Relaxed structures from a DFT study of B on Si's site at the Lomer edge dislocation in Si (Fd-3m)

They can include metastable forms and reference structures, such as a clean host or a free molecule. Learned potentials proposed many of the starting structures, and made any amorphous part.

The defect in the dipole's cell (BSi559, charge -1), relaxed in r2SCAN:
560
Lattice="19.118 -19.3038 -1.9265 19.1181 19.3038 1.9234 0 0 15.3992" pbc="T T T"
Si 19.19 -17.246 0
Si 21.209 -15.866 -0.002
Si 17.377 -15.842 -0.001
Si 15.883 -11.683 0.003
Si 19.619 -11.74 -0.001
Si 23.464 -11.731 -0.002
Si 25.446 -10.366 -0.002
Si 14.014 -10.332 0.02
Si 17.773 -10.322 0
Si 21.545 -10.346 -0.002
Si 8.274 -6.479 0.001
Si 12.112 -6.478 0.001
Si 15.82 -6.317 0
Si 19.528 -6.195 -0.002
Si 23.396 -6.161 -0.003
Si 27.351 -6.027 -0.003
Si 31.274 -6.027 -0.002
Si 10.193 -5.242 0
Si 6.493 -5.028 0
Si 13.894 -5.027 -0.001
Si 17.572 -4.821 -0.002
Si 21.392 -4.805 -0.002
Si 25.288 -4.732 -0.003
Si 33.336 -4.732 -0.002
Si 29.312 -4.561 -0.002
Si 9.002 -1.246 -0.001
Si 11.384 -1.246 -0.001
Si 5.408 -0.766 0
Si 14.977 -0.766 -0.001
Si 1.536 -0.709 0
Si 18.851 -0.709 -0.001
Si 22.727 -0.661 -0.001
Si 35.897 -0.661 -0.002
Si 26.679 -0.512 0.01
Si 31.946 -0.512 0.009
Si 12.095 -11.618 0.052
Si 18.846 -18.593 1.924
Si 17.542 -14.482 1.923
Si 21.378 -14.494 1.923
Si 19.507 -13.11 1.923
Si 23.385 -13.135 1.922
Si 15.776 -12.995 1.924
Si 10.194 -9.029 1.924
Si 14.042 -9.022 1.924
Si 17.779 -8.985 1.924
Si 21.548 -8.953 1.922
Si 25.448 -8.93 1.922
Si 29.312 -8.921 1.922
Si 8.267 -7.757 1.924
Si 12.12 -7.756 1.924
Si 15.884 -7.631 1.924
Si 19.622 -7.562 1.923
Si 23.467 -7.565 1.922
Si 27.375 -7.477 1.922
Si 10.193 -3.995 1.924
Si 6.583 -3.725 1.925
Si 13.804 -3.725 1.924
Si 17.387 -3.463 1.923
Si 21.215 -3.434 1.923
Si 25.165 -3.333 1.921
Si 33.46 -3.334 1.922
Si 29.313 -3.099 1.923
Si 8.505 -2.479 1.924
Si 11.882 -2.48 1.924
Si 4.986 -2.101 1.925
Si 15.4 -2.1 1.923
Si 19.196 -2.054 1.924
Si 23.055 -2.017 1.923
Si 35.568 -2.017 1.922
Si 27.058 -1.882 1.924
Si 31.566 -1.882 1.924
Si 7.936 1.895 1.924
Si 12.45 1.895 1.924
Si 3.933 2.022 1.925
Si 16.454 2.023 1.924
Si 20.315 2.057 1.925
Si 24.117 2.105 1.925
Si 34.506 2.106 1.923
Si 27.67 2.546 1.95
Si 30.954 2.547 1.95
Si 10.193 3.111 1.924
Si 6.04 3.343 1.924
Si 14.346 3.343 1.924
Si 18.296 3.437 1.924
Si 22.129 3.46 1.925
Si 25.711 3.728 1.938
Si 32.912 3.73 1.937
Si 8.256 7.487 1.924
Si 12.132 7.487 1.924
Si 16.041 7.572 1.924
Si 19.887 7.563 1.925
Si 23.623 7.621 1.927
Si 10.194 8.931 1.924
Si 14.059 8.937 1.924
Si 17.961 8.956 1.924
Si 21.733 8.981 1.925
Si 25.493 8.97 1.944
Si 29.312 8.995 1.92
Si 23.685 12.986 1.924
Si 16.11 13.141 1.924
Si 19.977 13.108 1.924
Si 18.113 14.499 1.924
Si 21.932 14.482 1.923
Si 27.412 7.685 1.976
Si 29.311 4.129 2.16
Si 19.19 -17.247 3.847
Si 21.209 -15.867 3.848
Si 17.377 -15.843 3.847
Si 15.882 -11.682 3.845
Si 19.619 -11.741 3.847
Si 23.464 -11.731 3.847
Si 12.096 -11.618 3.794
Si 25.445 -10.366 3.847
Si 14.013 -10.332 3.829
Si 17.772 -10.322 3.847
Si 21.544 -10.346 3.847
Si 8.274 -6.479 3.847
Si 12.112 -6.478 3.847
Si 15.82 -6.317 3.848
Si 19.528 -6.195 3.848
Si 23.396 -6.162 3.847
Si 27.35 -6.028 3.847
Si 31.274 -6.028 3.847
Si 10.193 -5.242 3.849
Si 6.493 -5.028 3.849
Si 13.894 -5.027 3.848
Si 17.572 -4.821 3.848
Si 21.392 -4.805 3.848
Si 25.288 -4.732 3.847
Si 33.336 -4.732 3.847
Si 29.312 -4.563 3.847
Si 9.002 -1.246 3.849
Si 11.384 -1.246 3.849
Si 5.409 -0.767 3.85
Si 14.977 -0.766 3.848
Si 1.537 -0.71 3.85
Si 18.85 -0.71 3.849
Si 22.725 -0.663 3.848
Si 35.898 -0.662 3.847
Si 26.668 -0.532 3.847
Si 31.956 -0.531 3.847
Si 7.544 0.544 3.849
Si 12.841 0.544 3.849
Si 3.601 0.667 3.85
Si 16.785 0.668 3.848
Si 20.659 0.711 3.848
Si 24.534 0.769 3.848
Si 34.091 0.77 3.847
Si 28.12 1.257 3.848
Si 30.504 1.257 3.848
Si 10.193 4.574 3.849
Si 6.163 4.743 3.849
Si 14.224 4.742 3.849
Si 18.127 4.81 3.849
Si 21.965 4.82 3.849
Si 25.686 5.052 3.848
Si 32.938 5.054 3.847
B 29.312 5.227 3.848
Si 8.228 6.038 3.849
Si 12.158 6.037 3.849
Si 16.119 6.168 3.849
Si 19.999 6.193 3.849
Si 23.73 6.308 3.848
Si 27.632 6.313 3.847
Si 30.992 6.314 3.846
Si 17.957 10.349 3.849
Si 21.727 10.319 3.848
Si 25.464 10.281 3.848
Si 14.058 10.374 3.849
Si 16.039 11.737 3.849
Si 19.882 11.74 3.849
Si 23.622 11.672 3.848
Si 12.131 11.827 3.849
Si 22.118 15.84 3.848
Si 18.29 15.87 3.849
Si 20.309 17.249 3.848
Si 29.312 4.128 5.536
Si 27.67 2.547 5.746
Si 30.954 2.546 5.747
Si 27.41 7.685 5.718
Si 18.845 -18.592 5.773
Si 17.57 -14.485 5.771
Si 21.389 -14.495 5.772
Si 19.524 -13.108 5.772
Si 23.392 -13.134 5.772
Si 15.815 -12.994 5.77
Si 10.193 -9.022 5.768
Si 14.031 -9.037 5.756
Si 17.776 -8.986 5.771
Si 21.547 -8.954 5.772
Si 25.447 -8.93 5.772
Si 29.312 -8.921 5.772
Si 8.265 -7.755 5.772
Si 12.121 -7.755 5.771
Si 15.875 -7.641 5.766
Si 19.62 -7.563 5.772
Si 23.466 -7.565 5.772
Si 27.374 -7.477 5.772
Si 10.193 -3.996 5.774
Si 6.583 -3.725 5.774
Si 13.804 -3.725 5.773
Si 17.386 -3.463 5.773
Si 21.215 -3.434 5.773
Si 25.165 -3.333 5.773
Si 33.459 -3.333 5.773
Si 29.313 -3.099 5.771
Si 8.505 -2.48 5.774
Si 11.881 -2.481 5.774
Si 4.986 -2.102 5.774
Si 15.4 -2.101 5.773
Si 19.195 -2.055 5.773
Si 23.055 -2.017 5.773
Si 35.568 -2.017 5.772
Si 27.058 -1.882 5.771
Si 31.566 -1.882 5.77
Si 7.936 1.895 5.774
Si 12.45 1.895 5.774
Si 3.933 2.022 5.774
Si 16.454 2.023 5.773
Si 20.316 2.057 5.772
Si 24.118 2.105 5.771
Si 34.507 2.106 5.769
Si 10.193 3.111 5.774
Si 6.04 3.343 5.774
Si 14.346 3.343 5.774
Si 18.296 3.437 5.773
Si 22.129 3.46 5.772
Si 25.712 3.729 5.758
Si 32.912 3.73 5.757
Si 8.255 7.487 5.774
Si 12.132 7.486 5.774
Si 16.041 7.572 5.774
Si 19.887 7.562 5.772
Si 23.623 7.621 5.769
Si 10.194 8.931 5.774
Si 14.059 8.937 5.774
Si 17.961 8.956 5.773
Si 21.733 8.981 5.772
Si 25.492 8.971 5.753
Si 29.312 8.993 5.774
Si 23.685 12.986 5.772
Si 16.11 13.141 5.774
Si 19.977 13.108 5.773
Si 18.113 14.499 5.774
Si 21.932 14.482 5.773
Si 29.312 5.2 7.603
Si 19.194 -17.248 7.698
Si 21.212 -15.866 7.697
Si 17.384 -15.84 7.697
Si 15.887 -11.682 7.696
Si 19.623 -11.739 7.697
Si 23.466 -11.731 7.697
Si 12.117 -11.57 7.69
Si 25.447 -10.365 7.697
Si 10.193 -10.295 7.698
Si 14.038 -10.302 7.695
Si 17.776 -10.321 7.697
Si 21.547 -10.344 7.697
Si 8.273 -6.479 7.697
Si 12.114 -6.479 7.696
Si 15.817 -6.323 7.693
Si 19.527 -6.196 7.697
Si 23.396 -6.161 7.697
Si 27.351 -6.027 7.697
Si 31.274 -6.027 7.697
Si 10.193 -5.244 7.698
Si 6.492 -5.028 7.698
Si 13.895 -5.028 7.698
Si 17.569 -4.825 7.695
Si 21.391 -4.805 7.698
Si 25.288 -4.732 7.697
Si 33.336 -4.732 7.697
Si 29.312 -4.561 7.697
Si 9.002 -1.247 7.699
Si 11.384 -1.247 7.699
Si 5.408 -0.767 7.699
Si 14.977 -0.766 7.698
Si 1.537 -0.71 7.7
Si 18.85 -0.71 7.698
Si 22.727 -0.661 7.697
Si 35.897 -0.661 7.696
Si 26.679 -0.512 7.685
Si 31.946 -0.512 7.685
Si 7.544 0.543 7.699
Si 12.841 0.543 7.699
Si 3.601 0.667 7.699
Si 16.785 0.668 7.698
Si 20.66 0.712 7.697
Si 24.535 0.774 7.695
Si 34.09 0.775 7.693
Si 28.125 1.293 7.672
Si 30.499 1.293 7.674
Si 10.193 4.574 7.699
Si 6.167 4.742 7.699
Si 14.22 4.742 7.699
Si 18.116 4.809 7.698
Si 21.936 4.818 7.697
Si 25.621 5.027 7.687
Si 33.002 5.027 7.687
Si 8.23 6.038 7.699
Si 12.156 6.037 7.699
Si 16.113 6.168 7.699
Si 19.982 6.195 7.698
Si 23.69 6.309 7.695
Si 27.413 6.468 7.682
Si 31.211 6.469 7.681
Si 17.958 10.348 7.698
Si 21.729 10.317 7.696
Si 25.474 10.266 7.68
Si 14.058 10.374 7.699
Si 16.039 11.737 7.699
Si 19.884 11.74 7.698
Si 23.63 11.662 7.691
Si 12.131 11.827 7.699
Si 22.118 15.84 7.698
Si 18.29 15.87 7.699
Si 20.309 17.249 7.698
Si 18.847 -18.593 9.623
Si 17.574 -14.485 9.623
Si 21.391 -14.495 9.622
Si 19.527 -13.107 9.623
Si 23.393 -13.134 9.622
Si 15.821 -12.991 9.623
Si 10.193 -9.017 9.623
Si 14.043 -9.02 9.623
Si 17.778 -8.986 9.623
Si 21.549 -8.952 9.623
Si 25.448 -8.929 9.623
Si 29.312 -8.92 9.622
Si 8.263 -7.751 9.624
Si 12.123 -7.75 9.623
Si 15.885 -7.63 9.624
Si 19.622 -7.563 9.623
Si 23.468 -7.563 9.623
Si 27.375 -7.475 9.623
Si 10.193 -3.998 9.624
Si 6.582 -3.726 9.624
Si 13.804 -3.726 9.623
Si 17.384 -3.468 9.623
Si 21.216 -3.433 9.622
Si 25.169 -3.326 9.618
Si 33.456 -3.327 9.618
Si 29.312 -3.094 9.62
Si 8.505 -2.482 9.623
Si 11.881 -2.482 9.624
Si 4.986 -2.102 9.624
Si 15.4 -2.101 9.623
Si 19.194 -2.058 9.623
Si 23.056 -2.015 9.622
Si 35.568 -2.015 9.621
Si 27.062 -1.87 9.614
Si 31.562 -1.87 9.614
Si 7.937 1.895 9.624
Si 12.449 1.895 9.624
Si 3.935 2.022 9.624
Si 16.452 2.022 9.623
Si 20.312 2.056 9.623
Si 24.112 2.105 9.621
Si 34.513 2.106 9.62
Si 27.628 2.491 9.618
Si 30.996 2.491 9.619
Si 10.193 3.111 9.624
Si 6.042 3.343 9.624
Si 14.344 3.343 9.624
Si 18.293 3.438 9.623
Si 22.122 3.462 9.623
Si 25.705 3.732 9.618
Si 32.919 3.733 9.617
Si 29.313 4.01 9.584
Si 8.256 7.487 9.624
Si 12.131 7.487 9.624
Si 16.039 7.572 9.624
Si 19.883 7.564 9.623
Si 23.618 7.621 9.62
Si 27.388 7.733 9.614
Si 10.193 8.931 9.624
Si 14.058 8.938 9.624
Si 17.958 8.958 9.624
Si 21.729 8.983 9.622
Si 25.467 9.001 9.619
Si 23.688 12.98 9.617
Si 16.11 13.141 9.624
Si 19.977 13.107 9.623
Si 18.114 14.498 9.623
Si 21.935 14.478 9.621
Si 19.194 -17.248 11.548
Si 21.212 -15.866 11.547
Si 17.384 -15.841 11.548
Si 19.623 -11.74 11.548
Si 23.466 -11.731 11.547
Si 25.447 -10.365 11.547
Si 10.194 -10.295 11.549
Si 17.776 -10.321 11.549
Si 21.547 -10.345 11.547
Si 19.528 -6.195 11.548
Si 23.399 -6.157 11.547
Si 27.351 -6.024 11.547
Si 31.273 -6.025 11.547
Si 10.193 -5.243 11.55
Si 6.492 -5.027 11.55
Si 13.895 -5.027 11.549
Si 21.392 -4.804 11.548
Si 25.292 -4.723 11.547
Si 33.333 -4.724 11.547
Si 29.312 -4.557 11.547
Si 9.002 -1.247 11.548
Si 11.384 -1.247 11.548
Si 5.409 -0.767 11.549
Si 14.977 -0.767 11.548
Si 1.538 -0.711 11.549
Si 18.849 -0.711 11.547
Si 22.726 -0.662 11.548
Si 35.899 -0.661 11.546
Si 26.67 -0.529 11.547
Si 31.955 -0.529 11.547
Si 7.545 0.543 11.549
Si 12.841 0.543 11.548
Si 3.602 0.667 11.549
Si 16.784 0.667 11.548
Si 20.658 0.711 11.547
Si 24.532 0.774 11.548
Si 34.093 0.775 11.546
Si 28.123 1.263 11.547
Si 30.502 1.263 11.548
Si 10.193 4.574 11.549
Si 6.168 4.742 11.549
Si 14.219 4.741 11.549
Si 18.114 4.809 11.548
Si 21.932 4.818 11.548
Si 25.612 5.026 11.547
Si 33.012 5.026 11.547
Si 29.312 5.226 11.548
Si 8.23 6.038 11.549
Si 12.156 6.037 11.549
Si 16.111 6.169 11.549
Si 19.979 6.196 11.548
Si 23.684 6.312 11.548
Si 27.399 6.47 11.547
Si 31.225 6.471 11.546
Si 17.956 10.35 11.549
Si 21.727 10.318 11.548
Si 25.462 10.283 11.548
Si 14.057 10.375 11.549
Si 16.038 11.739 11.55
Si 19.882 11.74 11.549
Si 23.62 11.673 11.548
Si 12.131 11.828 11.549
Si 22.12 15.835 11.548
Si 18.289 15.87 11.548
Si 20.311 17.246 11.548
Si 15.887 -11.682 11.551
Si 12.117 -11.57 11.555
Si 14.038 -10.302 11.552
Si 8.273 -6.479 11.551
Si 12.114 -6.478 11.55
Si 15.817 -6.323 11.554
Si 17.57 -4.825 11.551
Si 18.845 -18.591 13.474
Si 17.57 -14.485 13.474
Si 21.389 -14.495 13.473
Si 19.524 -13.108 13.473
Si 23.392 -13.135 13.472
Si 15.815 -12.994 13.476
Si 10.193 -9.021 13.478
Si 14.031 -9.038 13.491
Si 17.776 -8.986 13.475
Si 21.548 -8.953 13.472
Si 25.448 -8.929 13.472
Si 29.312 -8.92 13.472
Si 8.265 -7.754 13.476
Si 12.122 -7.754 13.475
Si 15.875 -7.642 13.481
Si 19.621 -7.563 13.473
Si 23.467 -7.564 13.471
Si 27.375 -7.475 13.472
Si 10.193 -3.995 13.474
Si 6.583 -3.725 13.475
Si 13.804 -3.725 13.474
Si 17.387 -3.463 13.473
Si 21.216 -3.433 13.472
Si 25.169 -3.326 13.476
Si 33.456 -3.326 13.476
Si 29.312 -3.094 13.474
Si 8.505 -2.48 13.473
Si 11.882 -2.481 13.474
Si 4.986 -2.101 13.475
Si 15.4 -2.1 13.473
Si 19.196 -2.054 13.473
Si 23.056 -2.015 13.473
Si 35.567 -2.014 13.472
Si 27.062 -1.869 13.48
Si 31.562 -1.87 13.48
Si 7.937 1.895 13.473
Si 12.449 1.895 13.473
Si 3.935 2.022 13.474
Si 16.452 2.022 13.473
Si 20.312 2.056 13.473
Si 24.112 2.105 13.474
Si 34.513 2.106 13.473
Si 27.629 2.491 13.476
Si 30.996 2.491 13.477
Si 10.193 3.111 13.474
Si 6.042 3.343 13.474
Si 14.344 3.342 13.474
Si 18.293 3.438 13.473
Si 22.122 3.462 13.474
Si 25.705 3.732 13.477
Si 32.919 3.733 13.477
Si 29.313 4.01 13.512
Si 8.256 7.487 13.474
Si 12.131 7.487 13.474
Si 16.039 7.572 13.474
Si 19.883 7.563 13.474
Si 23.618 7.621 13.475
Si 27.388 7.733 13.479
Si 10.193 8.931 13.474
Si 14.058 8.938 13.474
Si 17.958 8.957 13.474
Si 21.729 8.983 13.474
Si 25.467 9.001 13.477
Si 23.688 12.98 13.478
Si 16.107 13.146 13.474
Si 19.977 13.108 13.474
Si 18.113 14.5 13.473
Si 21.934 14.478 13.476
Si 7.544 0.544 15.399
Si 12.841 0.544 15.398
Si 3.601 0.668 15.399
Si 16.785 0.668 15.398
Si 20.66 0.712 15.399
Si 24.535 0.774 15.4
Si 34.09 0.775 15.399
Si 28.126 1.293 15.422
Si 30.499 1.293 15.423
Si 10.193 4.574 15.399
Si 6.167 4.742 15.399
Si 14.22 4.741 15.399
Si 18.116 4.809 15.399
Si 21.936 4.818 15.4
Si 25.621 5.027 15.407
Si 33.003 5.027 15.407
Si 8.23 6.038 15.398
Si 12.156 6.037 15.398
Si 16.113 6.168 15.399
Si 19.982 6.195 15.399
Si 23.691 6.309 15.4
Si 27.413 6.469 15.411
Si 31.212 6.47 15.411
Si 17.957 10.349 15.399
Si 21.729 10.317 15.4
Si 25.474 10.265 15.416
Si 14.058 10.374 15.398
Si 16.039 11.739 15.398
Si 19.884 11.74 15.399
Si 23.63 11.662 15.405
Si 12.131 11.828 15.398
Si 22.117 15.84 15.398
Si 18.289 15.871 15.398
Si 20.309 17.249 15.398
Si 29.313 5.201 15.493
